Relaxed point defects in LiTlMgZnS4 (I-4)

Each is one defect in a periodic cell, named by the atoms that it adds and removes. Nearby atoms may have rearranged, and its site needn't be the most stable one. Unless it was free, the lattice is the bulk crystal's, which may come from another functional.

Mg in place of one Tl atom (Li6Mg7S24Tl5Zn6, charge -1), relaxed in r2SCAN+rVV10:
48
Lattice="2.7968 -8.3904 -5.6264 2.7968 8.3904 -5.6264 8.3904 -2.7968 5.6264" pbc="T T T"
Mg 5.628 -2.758 -8.396
Zn 8.352 -0.037 -8.393
Mg 5.571 2.76 -8.398
S 4.09 -4.181 -7.109
S 4.145 1.369 -7.05
S 7.047 -1.363 -7.045
Li 8.363 -2.777 -5.656
Li 2.822 2.769 -5.655
Tl 5.593 -5.597 -5.624
Li 2.827 -2.772 -5.601
Mg 5.595 0.003 -5.63
Tl 11.174 0 -5.61
Li 8.355 2.767 -5.611
Tl 5.593 5.573 -5.627
S 7.012 -4.097 -4.151
S 4.236 -1.452 -4.209
S 6.955 1.455 -4.204
S 4.183 -7.099 -4.148
S 12.604 -4.09 -4.148
S 9.778 -1.515 -4.141
S 4.165 4.1 -4.142
Zn 5.562 -2.757 -2.861
Mg 2.84 -0.036 -2.859
Mg 8.351 0.026 -2.861
Zn 5.62 2.757 -2.858
Mg 8.395 -5.595 -2.818
Zn 11.226 -2.758 -2.767
Mg 8.381 5.588 -2.82
S 9.883 -9.807 -1.479
S 6.899 -6.976 -1.481
S 4.307 -4.201 -1.491
S 9.892 -4.218 -1.478
S 1.307 -1.381 -1.488
S 6.89 -1.381 -1.479
S 4.289 1.382 -1.48
S 9.884 1.372 -1.489
S 6.882 4.201 -1.486
Tl 8.391 -2.792 -0.013
Li 0.007 -0.003 -0.007
Li 5.583 -0.004 -0.007
Tl 8.403 2.809 -0.005
S 9.815 -6.896 1.481
S 6.977 -4.302 1.469
S 4.199 -1.293 1.478
S 9.803 -1.299 1.48
S 6.98 1.292 1.464
Zn 8.394 -5.599 2.812
Zn 8.392 -0.002 2.812

Zn in place of one S atom (Li6Mg6S23Tl6Zn7, charge +2), loosely relaxed in r2SCAN+rVV10:
48
Lattice="2.7968 -8.3904 -5.6264 2.7968 8.3904 -5.6264 8.3904 -2.7968 5.6264" pbc="T T T"
Zn 5.875 0.18 -8.726
Mg 5.547 -3.016 -8.356
S 4.379 1.391 -7.379
S 7.038 -1.235 -7.269
S 4.124 -4.31 -6.962
Li 2.838 2.833 -5.661
Li 8.329 -2.93 -5.56
Tl 5.556 5.597 -5.603
Tl 5.653 0.106 -5.361
Tl 5.086 -6.11 -5.142
S 9.785 -1.447 -4.275
S 6.829 -4.204 -4.225
S 4.18 -1.465 -4.182
S 12.726 -4.082 -4.143
S 4.208 4.059 -4.149
S 7.036 1.647 -4.043
Mg 8.403 -5.488 -2.927
Zn 5.686 -2.76 -2.864
Zn 11.108 -2.78 -2.947
Mg 8.473 0.041 -2.85
Mg 2.764 -5.144 -2.81
Mg 2.868 0.089 -2.782
Zn 6.065 -8.584 -2.618
Zn 5.486 2.818 -2.618
S 9.89 -9.749 -1.6
S 9.916 -4.131 -1.56
S 6.946 -6.884 -1.486
S 1.365 -1.378 -1.531
S 6.943 -1.31 -1.549
S 10.015 1.424 -1.549
S 6.932 4.292 -1.485
S 4.37 -4.108 -1.446
S 4.187 1.446 -1.307
Li 11.258 -5.51 -0.167
Tl 8.368 2.714 -0.168
Tl 8.488 -8.356 -0.061
Tl 8.434 -2.706 -0.053
Li 5.674 0.09 -0.083
Li 5.59 -5.564 -0.01
S 9.813 -6.725 1.319
S 7.017 -4.253 1.374
S 4.292 -1.274 1.364
S 9.882 -1.263 1.418
S 7.075 1.359 1.453
Zn 8.413 -5.488 2.718
Mg 5.64 -2.801 2.714
Zn 8.514 0.069 2.786
Li 8.21 -2.935 5.29

Zn in place of one S atom (Li6Mg6S23Tl6Zn7, charge +4), loosely relaxed in r2SCAN+rVV10:
48
Lattice="2.7968 -8.3904 -5.6264 2.7968 8.3904 -5.6264 8.3904 -2.7968 5.6264" pbc="T T T"
Mg 5.522 -3.062 -8.711
Zn 5.355 -0.202 -8.251
Zn 8.763 -0.353 -8.086
Mg 5.211 3.302 -8.082
S 6.933 -1.411 -7.205
S 4.093 -4.208 -7.14
S 4.175 1.324 -7.145
Tl 5.977 -5.278 -5.967
Li 2.862 -2.742 -5.729
Li 8.407 -2.797 -5.562
Tl 5.656 0.065 -5.154
S 4.276 3.966 -4.282
S 12.561 -4.094 -4.192
S 9.773 -1.423 -4.234
S 7.008 -4.077 -4.112
S 4.141 -1.531 -4.148
S 7.207 1.597 -4.108
Zn 10.894 -2.866 -2.915
Mg 8.391 -5.644 -2.828
Zn 5.587 -2.747 -2.788
Mg 2.779 0.026 -2.807
Mg 8.498 -0.004 -2.755
Zn 5.695 2.835 -2.844
S 9.908 -9.737 -1.487
S 6.873 -6.978 -1.455
S 4.355 -4.192 -1.466
S 9.842 -4.239 -1.477
S 6.908 -1.347 -1.508
S 4.409 1.363 -1.531
S 9.997 1.438 -1.48
S 6.872 4.298 -1.479
S 1.369 -1.383 -1.45
Li 10.953 5.383 -0.292
Tl 8.214 2.627 -0.204
Tl 8.485 -8.318 0.019
Li 5.655 -5.539 -0.043
Tl 2.874 -2.762 0.037
Tl 8.352 -2.785 -0.014
Li 5.665 0.008 -0.009
Li 11.131 -0.038 -0.015
S 9.815 -6.716 1.397
S 9.832 -1.318 1.428
S 6.958 -4.267 1.462
S 4.264 -1.249 1.453
S 7.016 1.281 1.48
Zn 8.395 -5.465 2.776
Mg 5.649 -2.763 2.803
Zn 8.441 -0.064 2.75

Zn in place of one S atom (Li6Mg6S23Tl6Zn7, charge +3, atomic moments summing to 0.6 μB), loosely relaxed in r2SCAN+rVV10:
48
Lattice="2.7968 -8.3904 -5.6264 2.7968 8.3904 -5.6264 8.3904 -2.7968 5.6264" pbc="T T T"
Zn 5.72 0.079 -8.569
Mg 5.626 -3.03 -8.46
Zn 8.849 -0.223 -8.186
S 4.296 1.356 -7.305
S 7.028 -1.261 -7.231
S 4.411 -4.567 -7.056
Li 3.014 -2.815 -5.813
Li 8.313 -2.943 -5.582
Tl 5.646 0.108 -5.289
Tl 5.059 -6.161 -4.74
S 9.77 -1.469 -4.276
S 4.265 4.083 -4.271
S 6.859 -4.205 -4.193
S 4.17 -1.476 -4.162
S 12.701 -4.111 -4.133
S 7.067 1.642 -4.04
Zn 11.036 -2.835 -2.954
Mg 8.423 -5.499 -2.89
Zn 5.69 -2.759 -2.857
Mg 2.796 0.121 -2.853
Mg 8.491 0.026 -2.839
Zn 5.553 2.905 -2.728
Mg 2.548 -5.057 -2.587
S 9.922 -9.733 -1.58
S 1.376 -1.353 -1.551
S 10.046 1.446 -1.594
S 6.955 -6.901 -1.465
S 9.945 -4.192 -1.511
S 4.378 -4.118 -1.456
S 6.897 -1.267 -1.545
S 6.956 4.322 -1.506
S 3.987 1.732 -1.44
Li 10.969 5.397 -0.343
Tl 8.369 2.695 -0.222
Tl 8.388 -2.731 -0.106
Li 11.225 0.029 -0.085
Li 5.619 0.231 -0.095
Tl 8.484 -8.372 -0.034
Li 5.597 -5.566 -0.022
Tl 2.842 -2.711 -0.008
S 9.859 -6.734 1.287
S 9.858 -1.268 1.314
S 7.003 -4.244 1.362
S 4.31 -1.187 1.362
S 7.108 1.379 1.462
Zn 8.445 -5.456 2.663
Mg 5.67 -2.75 2.698
Zn 8.531 -0.001 2.73

Zn in place of one Tl atom (Li6Mg6S24Tl5Zn7, charge -1), relaxed in r2SCAN+rVV10:
48
Lattice="2.7968 -8.3904 -5.6264 2.7968 8.3904 -5.6264 8.3904 -2.7968 5.6264" pbc="T T T"
Mg 5.623 -2.735 -8.366
Zn 8.332 -0.032 -8.361
Mg 5.581 2.741 -8.368
S 4.09 -4.185 -7.104
S 7.008 -1.318 -6.983
S 4.194 1.326 -6.988
Li 8.369 -2.769 -5.652
Li 2.828 2.77 -5.659
Tl 5.593 -5.605 -5.624
Li 2.839 -2.769 -5.591
Zn 5.597 0.002 -5.634
Tl 11.187 -0.001 -5.603
Li 8.334 2.766 -5.622
Tl 5.588 5.586 -5.627
S 4.288 -1.406 -4.269
S 6.904 1.413 -4.268
S 7.015 -4.101 -4.153
S 4.181 -7.104 -4.142
S 12.609 -4.088 -4.149
S 9.804 -1.521 -4.121
S 4.156 4.122 -4.133
Zn 5.567 -2.735 -2.887
Mg 2.859 -0.03 -2.896
Mg 8.329 0.024 -2.893
Zn 5.61 2.734 -2.89
Mg 8.396 -5.597 -2.815
Mg 8.376 5.582 -2.819
Zn 11.254 -2.763 -2.733
S 9.882 -9.813 -1.481
S 6.905 -6.976 -1.469
S 4.307 -4.174 -1.503
S 9.893 -4.224 -1.469
S 1.322 -1.373 -1.513
S 6.883 -1.372 -1.484
S 4.289 1.375 -1.487
S 9.869 1.368 -1.509
S 6.873 4.181 -1.502
Tl 8.382 -2.791 -0.02
Li 0.016 -0.007 -0.015
Li 5.57 -0.008 0.003
Tl 8.403 2.806 -0.004
S 9.829 -6.909 1.501
S 6.969 -4.307 1.462
S 4.179 -1.29 1.503
S 9.797 -1.296 1.469
S 6.979 1.291 1.465
Zn 8.394 -5.598 2.809
Zn 8.393 -0.004 2.812

Tl in place of one S atom (Li6Mg6S23Tl7Zn6, charge +1), loosely relaxed in r2SCAN+rVV10:
48
Lattice="2.7968 -8.3904 -5.6264 2.7968 8.3904 -5.6264 8.3904 -2.7968 5.6264" pbc="T T T"
Mg 5.65 -2.852 -8.638
Zn 8.83 -0.354 -7.934
S 4.162 -4.114 -7.305
Mg 4.469 3.762 -7.205
S 7.086 -1.497 -7.138
S 4.032 1.334 -7.033
Tl 5.12 -6.122 -5.759
Li 8.268 -3.042 -5.61
Tl 5.591 -0.091 -5.518
Tl 11.29 -0.053 -5.439
S 4.32 4.124 -4.453
S 6.796 -4.375 -4.265
S 12.736 -3.96 -4.255
S 4.139 -1.629 -4.231
S 9.751 -1.609 -4.188
S 7.101 1.452 -4.235
Mg 8.37 -5.628 -2.971
Zn 5.604 -2.954 -2.953
Zn 5.662 2.8 -2.956
Tl 3.864 -6.718 -2.925
Mg 2.861 -0.023 -2.919
Zn 11.185 -2.879 -2.848
Mg 8.431 -0.057 -2.836
S 4.343 1.422 -1.72
S 9.892 -4.317 -1.56
S 6.85 -1.466 -1.602
S 6.957 4.265 -1.614
S 9.947 -9.667 -1.484
S 4.176 -4.182 -1.453
S 1.385 -1.425 -1.521
S 10.034 1.372 -1.544
S 7.025 -6.964 -1.359
Li 5.687 0.161 -0.269
Tl 8.415 -2.827 -0.169
Li 11.226 -5.726 -0.132
Tl 8.483 2.917 -0.088
Li 5.574 -5.562 -0.049
Tl 3.082 -2.476 0.103
Li 10.98 -0.151 0.14
S 7.041 1.359 1.273
S 6.967 -4.27 1.379
S 9.666 -1.416 1.498
S 4.454 -1.048 1.529
S 9.93 -6.94 1.598
Zn 8.389 -5.499 2.632
Zn 8.394 0.149 2.72
Mg 5.76 -2.741 2.811
Li 8.487 -2.727 5.422

Tl in place of one S atom (Li6Mg6S23Tl7Zn6, charge +3), loosely relaxed in r2SCAN+rVV10:
48
Lattice="2.7968 -8.3904 -5.6264 2.7968 8.3904 -5.6264 8.3904 -2.7968 5.6264" pbc="T T T"
Mg 5.625 -2.799 -8.691
Zn 8.727 -0.318 -7.997
S 4.125 -4.122 -7.256
S 7.034 -1.487 -7.161
S 4.174 1.416 -7.182
Mg 4.4 3.94 -7.211
Tl 5.923 -5.282 -6.044
Li 8.388 -2.854 -5.626
Tl 5.592 -0.02 -5.576
Tl 11.223 -0.057 -5.502
S 4.278 4.054 -4.376
S 12.641 -3.995 -4.245
S 4.176 -1.585 -4.234
S 9.751 -1.567 -4.162
S 7.092 1.436 -4.202
S 6.973 -4.187 -4.127
Tl 3.466 -6.459 -3.51
Zn 5.676 2.749 -2.955
Mg 8.47 -5.682 -2.87
Mg 2.784 -0.152 -2.858
Zn 5.512 -2.86 -2.844
Zn 11.171 -2.822 -2.829
Mg 8.403 -0.069 -2.801
S 4.329 1.329 -1.615
S 6.89 4.206 -1.563
S 4.176 -4.284 -1.517
S 9.918 -4.263 -1.518
S 1.433 -1.666 -1.481
S 6.839 -1.458 -1.533
S 10.011 1.332 -1.517
S 9.992 -9.734 -1.416
S 6.976 -6.976 -1.41
Li 11.186 -5.655 -0.054
Li 5.555 -5.614 -0.067
Tl 8.379 -2.85 -0.109
Li 5.718 0.085 -0.12
Tl 8.446 2.845 -0.08
Li 11.031 -0.256 0.061
Tl 3.187 -2.688 0.218
S 6.897 -4.27 1.393
S 7.08 1.298 1.371
S 9.875 -6.943 1.534
S 9.74 -1.461 1.516
S 4.426 -1.102 1.558
Zn 8.275 -5.558 2.596
Zn 8.416 -0.015 2.735
Mg 5.726 -2.768 2.896
Li 8.356 -3.053 5.311

Tl in place of one S atom (Li6Mg6S23Tl7Zn6, charge +2, atomic moments summing to 0.6 μB), loosely relaxed in r2SCAN+rVV10:
48
Lattice="2.7968 -8.3904 -5.6264 2.7968 8.3904 -5.6264 8.3904 -2.7968 5.6264" pbc="T T T"
Mg 5.647 -2.843 -8.646
Zn 8.766 -0.273 -7.997
S 4.144 -4.108 -7.265
S 7.049 -1.425 -7.201
Mg 4.409 3.932 -7.177
S 4.084 1.411 -7.114
Tl 5.53 -5.742 -5.779
Li 8.312 -2.915 -5.69
Tl 5.578 -0.028 -5.571
Tl 11.239 -0.067 -5.49
S 4.306 4.08 -4.409
S 6.964 -4.211 -4.189
S 12.674 -4.01 -4.241
S 4.186 -1.616 -4.247
S 9.735 -1.597 -4.202
S 7.088 1.448 -4.217
Tl 3.492 -6.5 -3.352
Mg 8.449 -5.613 -2.9
Zn 5.59 -2.895 -2.892
Zn 11.175 -2.835 -2.855
Mg 2.839 -0.13 -2.878
Zn 5.654 2.759 -2.936
Mg 8.406 -0.072 -2.834
S 4.361 1.325 -1.676
S 6.927 4.23 -1.6
S 4.187 -4.256 -1.508
S 9.937 -4.262 -1.515
S 1.446 -1.632 -1.5
S 6.855 -1.453 -1.544
S 10.001 1.346 -1.534
S 10.004 -9.714 -1.422
S 7.012 -6.945 -1.392
Li 5.714 0.118 -0.178
Li 11.209 -5.69 -0.086
Li 5.559 -5.595 -0.061
Tl 8.414 -2.821 -0.124
Tl 8.432 2.863 -0.074
Li 10.991 -0.212 0.098
Tl 3.198 -2.632 0.201
S 6.927 -4.258 1.384
S 7.05 1.317 1.353
S 9.722 -1.447 1.542
S 9.893 -6.958 1.555
S 4.458 -1.067 1.552
Zn 8.3 -5.549 2.599
Zn 8.424 0.072 2.751
Mg 5.755 -2.745 2.875
Li 8.369 -3.029 5.312

Zn in place of one Li atom (Li15Mg16S64Tl16Zn17, charge +1), relaxed in r2SCAN+rVV10:
128
Lattice="11.1872 11.1872 0 -11.1872 11.1872 0 0 11.1872 11.2528" pbc="T T T"
Tl -2.793 8.385 0.004
Li -5.576 11.187 0.002
Li 0 11.191 0
Li 5.576 11.192 0
Zn 11.187 11.185 0
Tl 2.791 13.973 0.004
Li -5.594 16.783 0.01
Li -0.003 16.765 -0.001
Tl 8.349 14.027 0.052
Tl 2.836 19.519 0.055
S -9.827 12.468 1.422
S -1.372 21.096 1.42
S -1.373 4.32 1.474
S -4.218 6.885 1.475
S 1.381 6.889 1.478
S -6.973 9.902 1.472
S -1.382 9.898 1.473
S 4.207 9.896 1.471
S -4.212 12.478 1.481
S 1.377 12.477 1.483
S 6.963 12.475 1.479
S -6.983 15.48 1.487
S -1.387 15.485 1.471
S 4.21 15.493 1.466
S -4.21 18.08 1.497
S 1.363 18.059 1.486
Mg -0.013 2.81 2.815
Zn 2.787 5.603 2.818
Mg -0.002 8.395 2.81
Mg 5.579 8.403 2.821
Zn -2.795 11.187 2.813
Zn 2.796 11.186 2.812
Zn 8.388 11.217 2.819
Mg -5.589 13.973 2.821
Mg -0.005 13.983 2.812
Mg 5.576 13.993 2.824
Zn -2.788 16.768 2.82
Zn 2.801 16.77 2.824
Zn 8.385 16.794 2.824
Mg 0 19.572 2.821
Mg 5.601 19.576 2.824
Zn 2.793 22.348 2.819
S 1.51 9.766 4.149
S -7.115 12.596 4.139
S -9.685 15.362 4.144
S 7.098 15.365 4.147
S -4.071 20.962 4.131
S 1.49 20.961 4.141
S -1.493 23.79 4.145
S -1.503 7.016 4.157
S -4.085 9.775 4.153
S -1.507 12.603 4.157
S 4.088 12.596 4.159
S -4.087 15.361 4.15
S 1.504 15.356 4.152
S -7.1 18.194 4.157
S -1.504 18.194 4.154
S 4.088 18.196 4.154
Li -2.795 8.399 5.633
Li 2.796 8.394 5.63
Tl 0.002 11.178 5.607
Li -8.392 13.987 5.621
Li -2.795 13.986 5.631
Li 2.798 13.983 5.632
Li 8.393 13.988 5.62
Tl -5.595 16.77 5.626
Tl 0.005 16.766 5.63
Tl 5.593 16.775 5.626
Tl 11.182 16.781 5.628
Li -2.798 19.582 5.622
Li 2.793 19.585 5.62
Tl -5.588 22.37 5.624
Tl -0.004 22.369 5.644
Tl 5.588 22.363 5.624
S -1.416 9.699 7.114
S -4.178 12.691 7.102
S 1.414 12.677 7.104
S -7.015 15.274 7.105
S -1.411 15.257 7.123
S 4.176 15.277 7.107
S -9.78 18.303 7.113
S -4.181 18.285 7.095
S 1.409 18.29 7.092
S 7.008 18.286 7.098
S -7.014 20.871 7.11
S -1.423 20.868 7.104
S 4.17 20.873 7.104
S -4.174 23.877 7.094
S 1.415 23.883 7.095
S -1.414 26.462 7.101
Mg 2.804 11.197 8.437
Zn 0.033 13.982 8.433
Zn 5.606 13.989 8.429
Mg -2.787 16.792 8.431
Mg 2.8 16.798 8.428
Mg 8.382 16.771 8.431
Zn -5.583 19.586 8.434
Zn 0 19.58 8.439
Zn 5.585 19.574 8.43
Zn 11.16 19.58 8.434
Mg -2.799 22.375 8.443
Mg 2.79 22.379 8.442
Mg 8.381 22.373 8.438
Zn 0 25.169 8.44
Zn 5.583 25.162 8.434
Mg 2.78 27.961 8.433
S -1.276 12.555 9.832
S -4.293 15.394 9.764
S 1.289 15.407 9.779
S -6.894 18.166 9.759
S -1.291 18.165 9.773
S 4.307 18.16 9.78
S -9.905 21.006 9.834
S -4.299 20.989 9.781
S 1.289 20.994 9.777
S 6.874 21.004 9.777
S -6.869 23.743 9.772
S -1.289 23.752 9.772
S 4.299 23.756 9.775
S -4.303 26.586 9.786
S 1.291 26.582 9.78
S -1.283 29.341 9.775
Tl 2.844 14.017 11.2
Li -5.594 16.785 11.242
Li 0.003 16.803 11.249
Tl 8.34 19.527 11.201
Tl 2.794 19.576 11.247
Tl -2.795 25.158 11.248

Li in place of one Mg atom (Li17Mg15S64Tl16Zn16, charge -1), relaxed in r2SCAN+rVV10:
128
Lattice="11.1872 11.1872 0 -11.1872 11.1872 0 0 11.1872 11.2528" pbc="T T T"
Li 0.007 0.02 0.013
Li -0.001 5.59 0.013
Tl 2.795 8.385 0.006
Tl -2.789 19.577 0.006
Tl -2.733 2.84 0.065
Tl -8.451 13.931 0.067
S -1.345 4.32 1.503
S -4.22 6.896 1.478
S 1.388 6.894 1.487
S -6.968 9.891 1.471
S -1.38 9.897 1.466
S 4.218 9.907 1.467
S -9.843 12.467 1.516
S -4.213 12.484 1.48
S 1.384 12.488 1.477
S 6.976 12.486 1.464
S -6.975 15.492 1.454
S -1.385 15.489 1.468
S 4.212 15.492 1.472
S -4.217 18.073 1.475
S 1.379 18.079 1.477
S -1.387 21.085 1.479
Li 0.001 2.803 2.811
Zn -2.763 5.594 2.788
Mg -5.595 8.395 2.814
Mg -0.009 8.387 2.819
Mg 5.593 8.398 2.809
Zn -8.417 11.192 2.791
Zn -2.794 11.186 2.811
Zn 2.804 11.193 2.814
Zn 8.398 11.221 2.834
Mg -5.609 13.999 2.803
Mg -0.002 13.99 2.812
Mg 5.607 13.983 2.806
Zn -8.391 16.759 2.831
Zn -2.8 16.782 2.813
Zn 2.798 16.787 2.812
Mg 0.007 19.596 2.82
S -4.081 9.768 4.149
S 1.508 9.776 4.146
S -7.094 12.598 4.143
S -9.659 15.332 4.109
S -4.091 15.365 4.148
S 1.504 15.369 4.149
S 7.104 15.374 4.136
S -4.091 20.955 4.145
S -1.515 23.829 4.117
S -1.498 7.011 4.166
S -1.499 12.602 4.155
S 4.096 12.607 4.155
S -7.089 18.209 4.151
S -1.502 18.198 4.151
S 4.088 18.201 4.156
S 1.507 20.959 4.162
Li -2.788 8.393 5.63
Li 2.795 8.393 5.632
Tl -5.594 11.188 5.615
Tl 0.005 11.178 5.635
Li -8.4 13.993 5.609
Li -2.796 13.99 5.627
Li 2.801 13.993 5.628
Li 8.409 13.987 5.611
Tl -11.135 16.714 5.555
Tl -5.605 16.778 5.625
Tl -0.001 16.782 5.633
Tl 5.602 16.769 5.615
Li -2.791 19.59 5.63
Li 2.795 19.588 5.631
Tl -5.581 22.369 5.628
Tl -0.046 22.43 5.556
S -1.422 9.692 7.115
S -4.179 12.69 7.096
S 1.416 12.696 7.1
S -7.009 15.273 7.107
S -1.417 15.281 7.108
S 4.18 15.286 7.106
S -9.787 18.278 7.085
S -4.179 18.284 7.096
S 1.422 18.283 7.107
S 7.005 18.289 7.096
S -7.01 20.88 7.107
S -1.4 20.885 7.093
S 4.183 20.875 7.105
S -4.179 23.891 7.099
S 1.408 23.875 7.086
S -1.405 26.477 7.096
Zn -5.582 13.99 8.446
Zn 5.586 13.983 8.447
Mg -8.399 16.792 8.423
Mg 8.403 16.785 8.421
Zn -11.181 19.57 8.43
Zn -5.592 19.58 8.438
Zn -0.001 19.59 8.43
Zn 5.597 19.58 8.438
Mg -2.792 22.374 8.424
Mg 2.783 22.382 8.421
Zn 0.003 25.174 8.421
Mg -2.797 11.206 8.455
Zn 0.002 13.988 8.455
Mg -2.805 16.78 8.452
Mg 2.795 16.774 8.455
Mg -8.385 22.388 8.454
S -1.297 12.578 9.781
S -4.288 15.386 9.789
S 1.303 15.393 9.788
S -6.888 18.162 9.771
S -1.283 18.166 9.769
S 4.304 18.169 9.772
S -9.899 20.993 9.776
S -4.295 20.996 9.776
S 1.3 20.995 9.778
S 6.89 20.991 9.778
S -6.894 23.774 9.785
S -1.29 23.757 9.769
S 4.299 23.751 9.762
S -4.292 26.595 9.768
S 1.296 26.589 9.776
S -1.293 29.352 9.773
Li -5.585 16.784 11.244
Li 5.593 16.783 11.244
Tl -8.388 19.582 11.249
Tl -2.797 19.564 11.248
Li -5.598 22.384 11.245
Li 0.004 22.382 11.247
Li 5.602 22.389 11.245
Tl -2.8 25.163 11.242
Tl 2.805 25.17 11.242
Li 0.001 27.975 11.248

Li in place of one Zn atom (Li17Mg16S64Tl16Zn15, charge -1), relaxed in r2SCAN+rVV10:
128
Lattice="11.1872 11.1872 0 -11.1872 11.1872 0 0 11.1872 11.2528" pbc="T T T"
Li 0.002 0.004 0.001
Li 0.001 5.597 0.001
Tl -2.795 8.4 0.003
Li -5.586 11.193 0.002
Li -0.006 11.192 0.009
Li 5.589 11.196 0.004
Tl -8.385 13.972 0.008
Tl 8.386 13.983 0.008
Li -5.586 16.779 0.005
Li 0.008 16.783 0.01
Li 5.592 16.782 0.002
Tl 2.799 19.554 0.004
S -1.381 4.301 1.476
S -4.214 6.892 1.474
S 1.382 6.889 1.477
S -6.974 9.892 1.466
S -1.378 9.889 1.489
S 4.213 9.892 1.475
S -9.81 12.483 1.484
S -4.215 12.482 1.484
S 1.399 12.491 1.471
S 6.976 12.476 1.486
S -6.978 15.494 1.478
S -1.397 15.477 1.464
S 4.219 15.487 1.48
S -4.214 18.078 1.483
S 1.378 18.081 1.497
S -1.385 21.082 1.47
Zn -2.793 5.605 2.817
Zn 2.787 5.592 2.823
Mg -5.595 8.394 2.815
Mg -0.001 8.383 2.823
Mg 5.592 8.393 2.815
Zn -2.805 11.188 2.812
Zn 2.797 11.198 2.804
Mg -5.583 13.987 2.804
Mg 0 13.986 2.791
Mg 5.583 13.986 2.808
Zn -2.793 16.77 2.804
Zn 2.809 16.78 2.812
Mg -0.002 19.591 2.822
Zn -2.784 22.377 2.824
Zn 2.797 22.365 2.816
Mg -0.002 25.175 2.836
S -1.499 7.012 4.149
S 1.512 9.773 4.144
S -7.088 12.604 4.136
S -1.498 12.603 4.149
S 1.505 15.363 4.145
S 7.094 15.363 4.133
S -1.506 18.193 4.149
S -4.091 20.959 4.146
S 1.504 20.955 4.142
S -4.092 9.771 4.156
S 4.094 12.598 4.157
S -9.693 15.383 4.157
S -4.089 15.368 4.151
S -7.093 18.196 4.152
S 4.096 18.196 4.162
S -1.492 23.773 4.163
Li -2.793 8.389 5.624
Li 2.792 8.387 5.623
Tl -0.004 11.175 5.62
Li -8.39 13.98 5.612
Li -2.795 13.987 5.623
Li 2.799 13.988 5.624
Li 8.393 13.997 5.618
Tl -5.6 16.768 5.634
Tl 0.006 16.778 5.62
Tl 5.612 16.775 5.627
Li -2.789 19.588 5.621
Li 2.795 19.587 5.624
Tl -5.586 22.373 5.637
Tl 5.577 22.367 5.625
Tl 0.06 22.408 5.672
Tl -0.058 27.921 5.674
S -1.418 9.685 7.109
S -4.183 12.692 7.093
S 1.413 12.688 7.097
S -7.014 15.278 7.11
S -1.415 15.281 7.105
S 4.181 15.278 7.103
S -9.779 18.284 7.084
S -4.175 18.291 7.092
S 1.417 18.284 7.101
S 7.004 18.296 7.104
S -7.015 20.867 7.102
S -1.409 20.871 7.089
S 4.18 20.862 7.111
S -4.176 23.879 7.105
S 1.478 23.873 7.079
S -1.482 26.472 7.091
Zn 0.001 13.984 8.44
Mg -2.798 16.79 8.44
Mg 2.802 16.782 8.44
Mg 8.382 16.767 8.431
Zn -11.178 19.567 8.435
Zn -5.591 19.578 8.437
Zn -0.005 19.589 8.434
Zn 5.594 19.578 8.443
Mg -8.394 22.371 8.442
Mg 2.798 22.395 8.428
Mg 8.382 22.379 8.439
Zn -5.58 25.18 8.447
Li 0.006 25.175 8.44
Zn 5.585 25.164 8.444
Mg -2.78 22.372 8.453
Mg 2.78 27.975 8.454
S -1.295 12.57 9.776
S -4.297 15.4 9.777
S 1.299 15.396 9.782
S -6.874 18.167 9.772
S -1.292 18.166 9.778
S 4.307 18.158 9.781
S -9.891 20.987 9.785
S -4.306 20.988 9.776
S 1.296 20.995 9.776
S 6.885 20.996 9.785
S -1.295 23.693 9.79
S -6.886 23.754 9.773
S 4.304 23.761 9.791
S -4.298 26.578 9.8
S 1.306 26.649 9.802
S -1.292 29.346 9.772
Tl 2.792 19.578 11.246
Tl -2.753 25.104 11.208
Tl 2.761 25.223 11.209
Tl -2.791 30.753 11.246
